Relaxed structures from a DFT study of C on As's site in free-standing monolayer arsenene (buckled honeycomb)

They can include metastable forms and reference structures, such as a clean host or a free molecule. Learned potentials proposed many of the starting structures, and made any amorphous part.

A slab (As71C, charge -1), relaxed in rev-vdW-DF2:
72
Lattice="21.5585 0 0 -10.7793 18.6702 0 0 0 17" pbc="T T F"
As 0.156 0.09 7.571
As 3.436 0.091 7.569
As 1.797 2.929 7.573
As 5.426 3.134 7.772
As 19.725 3.133 7.77
As 12.575 15.517 7.769
As 7.138 0.005 7.865
As 18.013 0.004 7.868
As 16.157 3.118 7.95
As 0.021 6.179 7.867
As 3.573 6.179 7.87
As 17.954 6.23 7.947
As 1.797 9.325 7.943
As 10.778 12.434 7.949
As 14.372 12.434 7.946
As -5.417 15.6 7.863
As -1.804 15.564 7.94
As 5.398 15.564 7.944
As 9.01 15.599 7.868
As 10.772 0.005 7.971
As 14.379 0.005 7.972
C 1.796 1.036 8.008
As 8.994 3.119 7.95
As 12.576 3.118 8.01
As 7.197 6.23 7.952
As 10.78 6.224 8.035
As 14.371 6.224 8.034
As -1.797 9.327 7.969
As 5.39 9.327 7.973
As 8.987 9.332 8.01
As 12.575 9.335 8.033
As 16.163 9.332 8.006
As -0.004 12.445 7.961
As 3.597 12.445 7.963
As -3.601 12.452 7.967
As 7.193 12.451 7.973
As 1.797 15.564 7.962
As 5.244 1.061 9.131
As 19.907 1.063 9.132
As 0.051 4.009 9.132
As 3.543 4.01 9.135
As -7.281 16.711 9.129
As 10.874 16.709 9.133
As 8.906 1.032 9.313
As 16.245 1.032 9.314
As 7.141 4.123 9.287
As 18.011 4.123 9.285
As -1.754 7.198 9.311
As 1.796 7.211 9.283
As 5.347 7.198 9.315
As 0.006 10.363 9.345
As 3.585 10.362 9.348
As -1.803 13.496 9.344
As 1.796 13.484 9.348
As 5.395 13.496 9.348
As 12.576 13.537 9.283
As -5.423 13.554 9.308
As 9.017 13.554 9.313
As -3.637 16.621 9.279
As -0.013 16.595 9.346
As 3.605 16.595 9.348
As 7.229 16.621 9.283
As 12.575 1.028 9.375
As 10.76 4.13 9.397
As 14.392 4.13 9.396
As 8.956 7.254 9.398
As 12.576 7.262 9.431
As 16.196 7.255 9.394
As -3.586 10.378 9.371
As 7.178 10.378 9.376
As 10.772 10.399 9.396
As 14.38 10.4 9.393
